Relaxed structures: amorphous SiO2/HfO2 with an oxide layer of 50% In and 50% P

Each slab has the added oxide between SiO2 below and HfO2 above. Learned potentials melted, quenched and relaxed it. DFT then relaxed only its middle, for up to 12 steps.

A slab (Hf24In4O112P4Si24), relaxed in r2SCAN:
168
Lattice="10.5 0 0 0 10.5 0 0 0 30" pbc="T T F"
O 7.79 6.24 5.403
O 10.41 6.859 5.393
O 4.939 6.402 5.454
O 6.233 4.165 5.628
O 9.533 4.225 5.733
O 2.525 7.428 5.778
O 0.733 9.463 5.764
O 2.498 0.951 5.943
O 10.414 1.648 6.049
O 7.831 2.153 6.024
Si 6.339 5.727 5.958
Si 9.263 5.832 5.985
Si 0.988 7.881 6.113
O 5.089 1.95 6.187
Si 1.001 0.464 6.391
Si 6.422 2.822 6.495
Si 9.294 2.764 6.459
Si 3.802 6.824 6.57
Si 3.625 1.691 6.854
O 2.949 3.075 7.341
O 4.55 7.909 7.535
O 3.467 5.588 7.603
O 6.349 5.993 7.564
O 9.305 6.053 7.609
O 0.857 7.606 7.715
O 0.977 0.293 7.996
O 1.061 4.887 7.952
O 7.126 8.416 8.039
O 3.947 0.714 8.088
O 9.174 3.035 8.082
O 6.599 3.22 8.082
Si 2.572 4.368 8.215
Si 0.24 6.236 8.345
Si 5.906 7.375 8.27
O 9.079 9.995 8.728
O 6.504 0.295 8.833
Si 10.436 0.141 9.143
Si 7.905 3.385 9.059
Si 7.565 9.588 9.058
Si 4.938 0.344 9.312
O 4.627 9.329 9.744
O 2.84 4.065 9.758
O 7.863 4.717 9.948
O 0.014 6.558 9.87
O 5.706 7.179 9.898
O 8.07 2.162 10.187
O 0.436 0.546 10.516
O 7.311 9.057 10.55
O 4.848 1.166 10.707
Si 5.705 8.593 10.751
Si 2.418 4.043 11.347
Si 0.125 6.286 11.475
O 1.563 2.67 11.581
Si 7.726 5.003 11.596
O 1.284 5.152 11.579
Si 8.07 2.084 11.845
Si 0.646 1.407 11.945
O 6.222 5.536 11.864
O 9.089 5.856 11.924
O 5.394 9.378 12.139
Si 5.33 0.544 12.181
O 3.798 4.195 12.186
O 9.581 1.626 12.322
O 0.602 7.548 12.291
O 6.855 1.132 12.378
O 7.859 3.583 12.368
O 1.554 0.409 12.768
Si 4.852 5.351 12.808
O 3.991 6.698 12.832
O 4.183 0.93 13.247
In 2.211 7.389 13.692
Si 2.788 0.303 13.866
O 5.516 4.815 14.218
O 0.858 5.565 14.346
O 7.644 6.127 14.299
O 2.947 9.258 14.254
In 9.611 6.781 14.763
O 0.627 8.197 14.941
O 2.141 0.905 15.209
P 6.557 5.518 15.246
O 2.257 3.904 15.641
P 1.606 5.271 15.706
O 2.744 6.335 15.77
O 5.683 6.514 15.999
O 7.244 4.459 16.104
O 9.975 2.598 16.193
Hf 1.573 9.531 16.159
O 8.572 7.615 16.288
In 1.473 2.406 16.816
O 0.541 5.468 16.787
O 6.687 1.84 17.043
O 3.1 8.82 17.063
Hf 8.453 3.033 17.215
O 10.315 9.129 17.351
O 4.192 1.345 17.489
Hf 4.107 6.841 17.488
O 1.572 0.511 17.623
P 9.12 8.178 17.578
P 5.551 1.731 18.067
O 7.988 8.875 18.322
O 5.121 5.555 18.505
O 9.564 7.026 18.535
O 1.612 3.584 18.604
O 4.877 8.318 18.647
O 8.897 1.565 18.651
O 9.229 4.171 18.685
O 2.365 6.381 18.753
Hf 3.627 10.103 18.839
O 5.809 0.434 18.969
O 5.61 2.958 18.969
Hf 0.507 5.33 18.99
In 0.549 0.134 19.358
O 1.932 9.064 19.481
Hf 7.781 0.125 19.625
O 2.882 1.125 19.913
Hf 5.525 4.653 20.207
O 9.607 9.538 20.268
O 7.177 6.646 20.377
Hf 2.101 2.812 20.465
Hf 9.038 2.896 20.469
Hf 2.396 7.471 20.547
Hf 8.929 7.653 20.536
Hf 5.604 7.911 20.512
O 0.307 1.716 20.612
O 0.404 6.83 20.605
O 0.381 4.229 20.845
O 4.214 6.516 20.837
O 3.773 3.95 20.923
O 7.391 4.119 20.936
O 3.979 9.227 20.883
O 7.756 1.441 20.961
O 7.247 9.158 20.963
O 2.111 2.885 22.598
O 5.609 2.884 22.598
O 9.11 2.885 22.599
O 2.108 8.135 22.599
O 5.611 8.135 22.601
O 9.11 8.135 22.601
O 2.111 0.16 22.794
O 5.613 0.159 22.794
O 9.11 0.159 22.799
O 2.114 5.41 22.791
O 5.61 5.41 22.794
O 9.111 5.408 22.798
Hf 0.362 4.296 23.082
Hf 3.861 4.296 23.083
Hf 7.36 4.296 23.083
Hf 0.361 9.546 23.086
Hf 3.861 9.547 23.083
Hf 7.361 9.546 23.088
Hf 2.112 1.632 24.181
Hf 5.612 1.631 24.181
Hf 9.111 1.631 24.183
Hf 2.113 6.88 24.181
Hf 5.611 6.881 24.184
Hf 9.112 6.881 24.184
O 0.362 0.483 24.608
O 3.862 0.484 24.608
O 7.36 0.483 24.612
O 0.362 2.922 24.552
O 3.861 2.924 24.554
O 7.357 2.923 24.553
O 0.364 5.731 24.607
O 3.862 5.733 24.61
O 7.359 5.734 24.608
O 0.361 8.171 24.556
O 3.857 8.174 24.553
O 7.36 8.173 24.559

A slab (Hf24In4O112P4Si24), relaxed in r2SCAN:
168
Lattice="10.5 0 0 0 10.5 0 0 0 30" pbc="T T F"
O 7.074 5.351 5.421
O 8.519 3.264 5.492
O 4.987 6.878 5.581
O 9.658 9.838 5.612
O 0.181 1.954 5.76
O 0.359 4.674 5.773
O 10.15 7.222 5.784
O 5.812 2.971 5.859
O 3.707 4.437 5.896
O 2.232 6.563 5.851
O 7.643 7.976 5.862
Si 7.146 3.866 6.089
Si 6.57 6.749 6.071
Si 9.993 3.36 6.183
Si 3.713 6.039 6.244
Si 9.18 8.419 6.288
Si 0.029 0.477 6.412
Si 0.732 6.16 6.352
O 3.584 1.677 6.504
Si 4.358 3.107 6.593
O 1.559 10.446 6.62
Si 2.772 0.63 7.463
O 7.267 3.893 7.714
O 6.54 6.491 7.66
O 9.819 3.483 7.795
O 3.912 6.239 7.848
O 9.779 0.637 7.856
O 9.44 8.628 7.907
O 0.684 6.24 7.982
O 3.672 9.899 8.064
O 4.418 3.445 8.163
O 2.139 1.494 8.691
Si 8.556 4.02 8.669
Si 5.299 6.483 8.671
Si 9.726 9.904 8.933
O 8.817 5.601 8.992
O 5.303 7.966 9.246
Si 10.309 6.161 9.35
Si 4.265 9.197 9.355
Si 4.486 3.829 9.721
O 5.256 5.261 9.778
O 0.501 9.79 9.929
O 8.418 10.061 9.869
O 8.47 3.164 10.022
O 2.942 8.615 10.039
O 2.763 3.795 10.12
Si 1.906 2.147 10.162
O 0.62 5.117 10.281
O 10.211 7.442 10.321
O 5.095 10.207 10.281
O 0.398 2.357 10.648
O 5.01 2.753 10.796
Si 1.977 5.021 11.13
O 2.927 6.328 11.123
O 2.83 1.398 11.23
Si 0.273 8.708 11.17
Si 9.372 2.675 11.306
Si 3.008 7.911 11.489
Si 8.381 10.215 11.497
O 8.712 1.267 11.822
Si 5.389 9.773 11.837
Si 4.207 1.893 12
O 6.984 9.594 12.038
O 1.559 8.365 12.095
O 9.587 9.287 12.098
O 4.384 8.492 12.179
O 9.364 3.753 12.472
O 1.794 4.428 12.548
O 4.979 0.613 12.603
O 7.015 6.064 13.009
O 4.564 5.237 13.153
O 3.9 2.74 13.269
In 8.644 4.965 13.897
P 5.879 5.462 13.851
Hf 2.97 4.17 14.209
O 6.502 4.124 14.451
O 1.433 2.843 14.666
O 2.416 6.175 14.696
O 0.021 5.548 15.071
O 5.561 6.279 15.152
O 6.052 9.286 15.327
O 0.729 7.982 15.38
O 0.619 0.518 15.472
P 1.186 6.528 15.505
O 8.03 5.79 15.741
P 0.834 2.018 15.799
O 4.075 3.882 15.972
O 9.947 2.635 16.169
O 7.304 0.739 16.276
O 4.811 0.819 16.34
In 6.904 7.6 16.263
P 6.019 10.386 16.398
Hf 6.129 4.586 16.582
Hf 0.386 9.457 16.83
O 1.838 2.108 16.951
In 9.548 5.089 17.001
O 1.411 6.23 17.01
O 8.766 8.405 16.985
Hf 3.826 2.339 17.376
O 7.891 3.753 17.359
Hf 8.458 1.824 17.531
O 2.114 9.441 17.627
O 6.21 6.211 17.748
O 6.035 9.565 17.739
O 9.949 0.496 17.866
O 5.528 3.303 18.043
O 0.375 4.331 18.343
Si 8.963 7.934 18.559
O 9.051 6.331 18.662
O 3.459 0.963 18.916
O 6.87 1.304 18.897
O 3.108 3.663 18.894
Hf 2.145 5.429 18.862
O 10.278 8.787 18.929
O 2.887 7.236 19.284
O 7.553 8.166 19.422
Hf 2.977 9.211 19.401
O 9.079 2.194 19.471
Hf 6.611 10.036 19.713
In 6.9 6.201 19.848
Hf 10.238 0.417 19.916
Hf 6.418 3.133 19.973
Hf 10.171 3.754 20.091
O 0.966 2.152 20.277
O 5.416 4.856 20.339
Hf 3.017 2.175 20.385
O 4.81 9.625 20.417
O 8.216 4.47 20.479
O 1.527 10.017 20.496
O 8.47 10.23 20.545
O 1.36 4.865 20.574
O 4.951 2.299 20.801
O 3.158 0.909 22.159
O 6.663 0.905 22.159
O 10.16 0.908 22.162
O 3.157 6.159 22.161
O 6.662 6.156 22.156
O 10.163 6.157 22.156
O 6.661 3.628 22.349
O 3.161 3.63 22.356
O 10.162 3.629 22.358
O 3.16 8.881 22.358
O 6.662 8.877 22.352
O 10.16 8.88 22.353
Hf 1.411 4.745 22.645
Hf 4.911 4.744 22.64
Hf 8.412 4.743 22.639
Hf 1.409 9.995 22.645
Hf 4.911 9.993 22.641
Hf 8.411 9.995 22.643
Hf 3.161 2.157 23.745
Hf 6.661 2.158 23.742
Hf 10.16 2.157 23.748
Hf 3.16 7.408 23.746
Hf 6.661 7.406 23.742
Hf 10.16 7.406 23.742
O 1.41 0.863 24.12
O 4.91 0.861 24.114
O 8.411 0.863 24.118
O 1.408 6.112 24.119
O 4.913 6.11 24.115
O 8.412 6.112 24.112
O 1.411 3.305 24.172
O 4.912 3.303 24.167
O 8.407 3.305 24.169
O 1.408 8.555 24.17
O 4.912 8.552 24.169
O 8.409 8.554 24.169

A slab (Hf24In4O112P4Si24), relaxed in r2SCAN:
168
Lattice="10.5 0 0 0 10.5 0 0 0 30" pbc="T T F"
O 1.726 0.815 5.4
O 8.563 4.352 5.454
O 8.873 7.211 5.533
O 9.904 9.843 5.521
O 4.494 1.259 5.599
O 7.326 1.817 5.724
O 9.898 2.016 5.758
O 2.766 3.223 5.781
O 5.592 3.574 6.005
Si 0.227 0.651 6.062
Si 2.967 1.622 6.092
Si 8.563 2.838 6.139
Si 8.208 5.837 6.11
O 6.58 5.995 6.062
Si 5.797 2.002 6.267
O 1.761 5.754 6.286
Si 9.53 8.482 6.349
Si 2.728 4.519 6.735
Si 5.654 4.928 6.871
O 0.451 7.987 6.903
O 4.114 5.325 6.996
Si 1.43 6.865 7.437
O 8.553 8.902 7.562
O 0.432 0.506 7.678
O 2.876 1.287 7.687
O 8.64 5.703 7.681
O 5.712 1.647 7.838
O 8.455 3.114 7.753
O 2.737 7.598 8.067
O 2.188 3.916 8.15
O 6.353 4.644 8.317
Si 7.969 4.474 8.527
Si 1.719 0.686 8.662
O 0.811 6.047 8.689
O 6.681 10.021 8.98
Si 8.082 9.222 9.06
Si 5.963 0.94 9.246
O 2.186 9.789 9.317
Si 1.65 4.83 9.354
Si 2.801 8.326 9.514
O 7.91 7.831 9.884
O 9.115 10.146 9.932
O 1.38 1.61 9.95
O 4.341 8.24 10.026
O 4.609 0.681 10.111
O 8.363 4.511 10.067
O 6.877 1.915 10.158
O 2.937 5.306 10.246
O 0.619 4.166 10.37
O 1.945 7.615 10.74
Si 2.618 6.317 11.489
Si 7.761 7.738 11.505
Si 1.382 1.401 11.57
Si 4.712 8.2 11.623
Si 9.255 10.295 11.558
Si 4.349 0.596 11.727
Si 8.229 4.678 11.67
Si 7.008 1.944 11.783
O 0.28 0.246 11.922
O 6.273 8.181 11.893
Si 0.623 4.23 11.984
O 7.834 6.207 11.995
O 8.251 0.95 12.128
O 2.896 1.183 12.065
O 8.826 8.814 12.141
O 7.244 3.499 12.201
O 3.941 6.881 12.241
O 4.183 9.579 12.242
O 5.593 1.409 12.407
O 1.053 2.747 12.43
O 9.627 4.497 12.443
O 1.636 5.446 12.48
O 5.753 9.585 14.618
O 10.233 6.376 14.817
O 10.116 2.769 14.889
O 7.552 2.321 15.062
O 7.715 6.947 15.304
O 9.584 8.74 15.478
P 9.184 7.15 15.622
O 0.784 0.147 15.659
P 8.857 2.675 15.755
O 5.606 4.473 15.785
In 1.612 6.16 15.821
O 3.693 6.821 15.837
O 3.185 1.721 15.869
Hf 1.326 2.213 16
P 5.263 9.648 15.988
In 5.796 2.535 16.246
Hf 5.736 6.29 16.265
O 1.427 8.28 16.288
P 0.332 9.36 16.306
O 3.721 9.629 16.336
O 1.849 4.181 16.444
O 8.708 4.014 16.525
O 5.588 0.493 16.784
O 9.201 1.559 16.797
O 5.637 8.407 16.901
O 9.477 6.858 17.097
Hf 3.48 0.81 17.721
Hf 3.429 7.917 17.665
O 10.327 9.614 17.74
O 1.606 1.883 17.97
O 4.362 2.739 18.022
O 4.547 6.04 17.995
O 6.995 6.082 18.08
O 1.957 6.41 18.08
O 6.994 2.588 18.189
In 3.12 4.449 18.225
O 2.511 9.628 18.431
Hf 8.295 4.398 18.487
O 7.577 9.662 18.516
Hf 8.513 0.986 18.652
In 8.504 7.75 18.688
O 9.468 2.894 19.136
O 4.778 0.675 19.412
O 9.538 5.61 19.351
O 4.734 8.076 19.408
Hf 0.963 9.588 19.743
Hf 0.76 2.373 19.822
Hf 5.665 2.64 19.764
Hf 5.698 6.133 19.753
Hf 0.817 6.31 19.812
O 10.156 8.025 19.85
Hf 6.007 9.604 19.829
O 10.041 0.613 19.859
O 1.689 4.279 19.985
O 4.575 4.402 19.975
O 7.094 4.353 20.191
O 2.029 0.87 20.347
O 7.178 0.992 20.289
O 7.121 7.745 20.309
O 2.066 7.865 20.348
O 0.79 2.604 21.916
O 6.039 2.604 21.922
O 0.788 6.105 21.917
O 6.037 6.106 21.922
O 0.787 9.603 21.917
O 6.036 9.605 21.923
O 3.318 2.605 22.115
O 8.567 2.606 22.119
O 3.316 6.104 22.116
O 8.565 6.108 22.12
O 3.315 9.605 22.116
O 8.564 9.606 22.12
Hf 2.204 0.855 22.4
Hf 7.454 0.856 22.408
Hf 2.205 4.353 22.401
Hf 7.455 4.356 22.406
Hf 2.203 7.854 22.401
Hf 7.452 7.856 22.409
Hf 4.79 2.603 23.506
Hf 10.042 2.605 23.504
Hf 4.788 6.103 23.506
Hf 10.041 6.105 23.503
Hf 4.787 9.604 23.507
Hf 10.04 9.604 23.504
O 0.836 0.856 23.872
O 3.643 0.856 23.929
O 6.084 0.854 23.879
O 8.895 0.856 23.932
O 0.836 4.353 23.871
O 3.644 4.355 23.93
O 6.085 4.354 23.876
O 8.897 4.357 23.931
O 0.836 7.855 23.874
O 3.643 7.855 23.928
O 6.083 7.855 23.881
O 8.896 7.857 23.933

A slab (Hf24In4O112P4Si24), relaxed in r2SCAN:
168
Lattice="10.5 0 0 0 10.5 0 0 0 30" pbc="T T F"
O 9.453 1.031 5.42
O 2.692 1.472 5.433
O 0.976 9.902 5.412
O 9.105 8.671 5.619
O 3.424 9.337 5.606
O 3.265 4.152 5.655
O 4.354 6.725 5.678
O 8.498 3.562 5.802
Si 9.963 10.041 5.932
Si 2.359 10.477 6.027
O 0.69 3.065 6.051
O 5.934 4.643 6.09
O 8.193 6.123 6.146
Si 9.647 2.476 6.215
Si 2.338 2.895 6.183
Si 4.397 5.188 6.293
Si 4.208 8.184 6.426
Si 7.524 4.675 6.53
O 5.645 8.907 6.704
Si 8.807 7.499 6.752
O 10.143 7.243 7.615
O 9.979 10.101 7.554
O 2.252 0.192 7.66
O 2.799 2.696 7.74
O 9.347 2.107 7.778
O 3.351 7.867 7.779
O 7.481 0.161 7.906
O 3.961 5.355 7.862
O 7.769 8.031 7.859
Si 6.704 9.219 7.889
O 7.533 4.379 8.117
Si 9.003 0.622 8.335
Si 2.952 1.328 8.604
Si 3.072 6.487 8.614
O 1.5 6.109 8.747
O 4.458 0.77 8.868
Si 0.194 6.961 9.068
O 5.884 9.052 9.249
Si 7.417 4.007 9.693
O 9.37 0.633 9.882
O 0.284 8.338 9.896
O 2.164 1.61 9.991
O 9.798 5.952 9.953
Si 4.959 10.141 9.976
O 6.673 2.606 10.093
O 3.439 6.794 10.147
O 8.891 3.659 10.3
O 6.634 5.204 10.473
O 1.042 4.011 10.706
O 3.739 9.378 10.671
Si 10.049 4.633 10.84
O 5.936 0.311 11.07
Si 1.692 2.599 11.174
Si 9.694 0.822 11.445
Si 6.721 1.654 11.423
Si 3.588 7.903 11.413
Si 0.407 8.455 11.518
O 5.165 7.226 11.688
Si 6.024 5.902 11.825
O 0.396 1.876 11.894
O 1.891 7.905 11.851
O 10.378 9.945 11.948
O 8.221 1.32 12.011
O 3.067 2.925 12.034
O 9.713 7.586 12.211
O 9.72 4.994 12.396
O 5.765 2.344 12.572
O 5.008 4.802 12.558
O 7.37 6.228 12.742
Si 4.474 3.3 12.768
Si 8.981 6.349 12.892
O 3.875 8.527 13.091
O 1.928 9.947 13.87
P 3.255 9.284 14.233
O 4.117 3.038 14.397
O 9.355 6.607 14.486
O 4.222 10.452 14.635
O 9.243 0.584 14.651
O 1.561 2.728 14.691
In 0.806 0.772 14.946
O 7.203 9.54 15.006
P 2.848 3.176 15.377
O 3.117 8.34 15.446
P 8.107 0.159 15.556
O 7.121 1.407 15.707
O 8.225 4.806 15.672
O 2.791 4.614 15.856
P 8.968 6.115 15.894
Hf 5.019 1.131 16.018
O 3.209 2.107 16.433
In 3.244 6.576 16.47
O 8.157 7.15 16.642
In 6.454 8.351 16.558
O 10.285 5.963 16.704
O 0.832 10.378 16.72
In 7.527 3.331 16.869
O 5.202 6.708 17.041
O 8.551 10.211 16.961
O 5.525 2.919 17.106
O 5.196 10.107 17.197
O 9.276 2.711 17.608
O 2.31 6.996 18.244
Hf 10.209 10.137 18.255
Hf 0.404 6.345 18.59
O 6.532 8.305 18.68
O 1.343 4.463 18.787
O 6.762 4.63 18.752
O 0.778 1.292 19.028
O 0.329 8.343 19.011
O 6.058 1.255 19.099
Hf 5.244 3.156 19.131
Hf 10.316 3.095 19.18
Hf 5.565 6.565 19.153
Hf 5.277 9.765 19.298
O 4.209 5.013 19.478
O 8.874 0.173 19.646
O 9.481 5.229 19.555
O 3.296 10.197 19.552
O 4.266 7.906 19.948
O 3.514 2.636 20.011
Hf 2.27 8.291 20.186
Hf 2.175 1.119 20.447
Hf 2.503 4.534 20.425
Hf 7.54 1.17 20.515
O 8.839 2.853 20.5
Hf 7.818 4.673 20.525
O 1.503 6.404 20.728
O 6.349 3.1 20.896
O 6.556 6.246 20.874
O 1.17 2.994 20.963
O 1.249 9.88 20.99
O 6.282 10.076 20.982
O 2.404 1.188 22.588
O 7.655 1.187 22.59
O 2.404 4.681 22.586
O 7.653 4.684 22.591
O 2.402 8.187 22.584
O 7.652 8.185 22.589
O 5.126 1.183 22.778
O 10.376 1.19 22.784
O 5.125 4.679 22.783
O 10.374 4.686 22.782
O 5.124 8.181 22.78
O 10.374 8.187 22.784
Hf 0.993 2.938 23.072
Hf 6.244 2.932 23.071
Hf 0.988 6.435 23.068
Hf 6.239 6.431 23.072
Hf 0.99 9.938 23.07
Hf 6.241 9.933 23.071
Hf 3.658 1.181 24.172
Hf 8.907 1.187 24.175
Hf 3.655 4.679 24.172
Hf 8.906 4.684 24.175
Hf 3.653 8.181 24.169
Hf 8.903 8.184 24.174
O 2.363 2.936 24.547
O 7.612 2.935 24.548
O 2.359 6.436 24.539
O 7.608 6.438 24.546
O 2.36 9.933 24.543
O 7.609 9.935 24.546
O 4.805 2.928 24.597
O 10.055 2.938 24.601
O 4.8 6.43 24.595
O 10.051 6.434 24.597
O 4.802 9.932 24.593
O 10.051 9.937 24.596

A slab (Hf24In4O112P4Si24), relaxed in r2SCAN:
168
Lattice="10.5 0 0 0 10.5 0 0 0 30" pbc="T T F"
O 9.097 1.572 5.363
O 8.231 4.339 5.451
O 7.171 6.848 5.453
O 8.261 9.441 5.508
O 0.413 10.182 5.752
Si 9.341 0.075 6.014
O 5.529 4.785 6.123
Si 7.1 5.345 6.133
Si 7.196 8.347 6.14
O 3.192 10.084 6.104
Si 8.939 3.014 6.154
O 5.653 8.899 6.158
O 5.599 0.946 6.337
O 2.897 3.779 6.576
O 10.487 3.394 6.665
Si 4.717 10.113 6.723
Si 1.708 10.411 6.735
O 1.726 1.472 7.174
O 7.702 2.66 7.178
Si 1.526 3.075 7.239
Si 4.393 4.19 7.181
Si 6.295 1.896 7.475
O 9.164 0.213 7.631
O 7.541 5.536 7.693
O 7.702 8.119 7.67
O 5.116 2.912 7.877
O 1.435 9.415 7.992
O 4.487 10.1 8.333
O 4.138 5.215 8.414
Si 7.386 6.855 8.636
O 6.744 0.899 8.667
O 1.603 3.578 8.773
Si 8.28 0.438 8.952
O 5.848 6.997 9.135
O 9.052 1.716 9.56
Si 1.476 9.161 9.574
Si 4.875 5.826 9.714
O 1.271 7.602 9.887
Si 4.302 10.121 9.905
O 8.278 6.786 9.987
O 8.071 9.826 10.103
O 2.925 9.392 10.252
O 0.446 10.17 10.305
O 4.114 1.137 10.423
Si 1.557 3.837 10.375
O 5.731 4.639 10.468
O 3.76 6.543 10.616
O 5.483 9.362 10.653
O 0.21 3.205 10.931
O 1.488 5.345 10.864
Si 9.339 2.408 10.968
Si 2.184 6.777 10.963
O 2.856 3.226 11.154
O 8.143 3.464 11.187
Si 6.934 9.674 11.262
Si 3.245 1.741 11.644
Si 6.81 4.261 11.641
Si 8.127 6.938 11.618
Si 0.465 0.233 11.845
O 9.667 1.2 12.039
O 7.385 8.343 12.048
O 6.71 0.579 12.088
O 1.873 1.019 12.057
O 7.212 5.712 12.232
O 9.537 6.851 12.351
O 2.155 7.465 12.416
O 6.204 3.2 12.722
O 0.482 9.47 12.828
O 4.252 1.614 12.941
Si 5.891 1.641 13.004
Si 1.657 8.563 13.503
O 2.85 9.422 14.125
In 9.482 6.956 14.348
O 6.306 1.198 14.519
O 0.898 7.716 14.701
O 4.748 5.039 14.954
O 1.546 4.664 15.088
O 8.422 8.527 15.137
O 9.562 5.036 15.155
O 10.03 0.075 15.323
In 3.302 3.709 15.531
In 3.157 0.05 15.764
O 3.69 7.159 15.799
P 9.037 9.689 15.944
P 6.345 0.789 16.017
P 0.291 4.652 15.98
P 4.644 6.016 16.147
O 7.715 0.125 16.313
O 3.177 1.953 16.273
O 5.27 10.243 16.332
In 1.85 7.608 16.553
O 5.97 6.506 16.707
O 6.181 2.095 16.79
O 0.183 3.37 16.777
O 0.499 5.938 16.944
O 1.897 9.59 17.089
O 4.03 5.178 17.348
O 9.519 9.079 17.299
O 9.629 1.015 18.585
O 4.233 8.001 18.633
Hf 0.458 9.923 18.587
O 4.373 0.796 18.732
O 1.609 1.142 18.693
O 1.295 7.743 18.717
Hf 5.725 2.4 18.822
O 1.586 4.371 18.836
O 6.494 4.37 18.771
O 9.441 4.43 18.759
Hf 5.588 6.284 18.791
O 6.811 7.966 18.766
O 6.886 0.726 18.861
Hf 0.2 2.717 18.89
Hf 0.323 5.942 19.061
Hf 5.466 9.617 19.109
O 4.095 2.86 20.01
O 4.032 6.03 20.134
O 9.364 9.5 20.09
Hf 8.332 0.848 20.213
Hf 2.921 0.951 20.179
Hf 8.023 4.389 20.191
Hf 2.864 7.929 20.166
Hf 2.883 4.388 20.326
O 9.275 6.373 20.25
Hf 8.084 7.973 20.305
O 9.309 2.66 20.452
O 1.569 9.695 20.479
O 6.806 2.605 20.625
O 4.061 9.611 20.57
O 1.562 2.645 20.73
O 1.537 6.156 20.735
O 6.755 6.152 20.653
O 6.783 9.625 20.762
O 2.681 0.897 22.345
O 2.684 4.401 22.346
O 7.933 0.905 22.352
O 7.934 4.395 22.352
O 2.683 7.899 22.35
O 7.933 7.899 22.351
O 0.154 0.899 22.541
O 5.406 0.901 22.541
O 0.156 4.401 22.543
O 5.406 4.399 22.545
O 0.154 7.9 22.544
O 5.407 7.899 22.546
Hf 1.27 2.65 22.827
Hf 6.523 2.65 22.837
Hf 6.52 6.148 22.835
Hf 1.271 6.151 22.833
Hf 1.271 9.65 22.831
Hf 6.52 9.651 22.832
Hf 3.934 0.898 23.931
Hf 9.186 0.899 23.935
Hf 3.934 4.397 23.933
Hf 9.186 4.398 23.936
Hf 3.935 7.898 23.934
Hf 9.185 7.899 23.935
O 2.64 2.65 24.3
O 7.891 2.652 24.315
O 2.64 6.15 24.308
O 7.891 6.151 24.308
O 2.64 9.653 24.306
O 7.89 9.653 24.306
O 5.081 2.647 24.359
O 10.334 2.648 24.356
O 5.082 6.148 24.359
O 10.332 6.149 24.359
O 5.081 9.649 24.356
O 10.332 9.65 24.359
